Relaxed surfaces of CsSi2Sc8Te8 (P2/m)

Miller indices refer to the conventional cell with roughly a = 7.0 Å, b = 4.1 Å, c = 19.5 Å, beta = 90.0°. A slab's termination, or an adsorbate's site, needn't be the most stable one. Unless it was free, the lattice is the bulk crystal's, which may come from another functional.

A (001) slab (2 Cs, 16 Sc, 4 Si and 16 Te atoms), relaxed in r2SCAN+rVV10:
38
Lattice="7.0346 0 0 0 8.1689 0 0 0 35.7635" pbc="T T F"
Cs 7.027 0 8.481
Te 4.682 4.084 11.115
Te 4.649 0 11.162
Te 1.174 2.066 11.166
Te 1.174 6.102 11.166
Sc 7.032 0 12.792
Sc 3.526 2.072 12.777
Sc 6.99 4.084 12.777
Sc 3.526 6.097 12.777
Te 2.348 0 14.584
Te 5.858 2.039 14.598
Te 2.33 4.084 14.594
Te 5.858 6.13 14.598
Sc 4.685 0 16.503
Sc 1.172 2.036 16.501
Sc 4.684 4.084 16.501
Sc 1.172 6.132 16.501
Si 7.034 0 17.885
Si 3.517 2.042 17.882
Si 0.001 4.084 17.878
Si 3.517 6.127 17.882
Sc 2.35 0 19.263
Sc 5.863 2.048 19.263
Sc 2.35 4.084 19.261
Sc 5.863 6.121 19.263
Te 4.705 0 21.17
Te 1.177 2.045 21.165
Te 4.686 4.084 21.18
Te 1.177 6.124 21.165
Sc 0.044 0 22.987
Sc 3.508 2.012 22.987
Sc 0.003 4.084 22.971
Sc 3.508 6.157 22.987
Te 2.353 0 24.648
Te 5.86 2.018 24.598
Te 2.386 4.084 24.601
Te 5.86 6.151 24.598
Cs 0.008 4.084 27.283
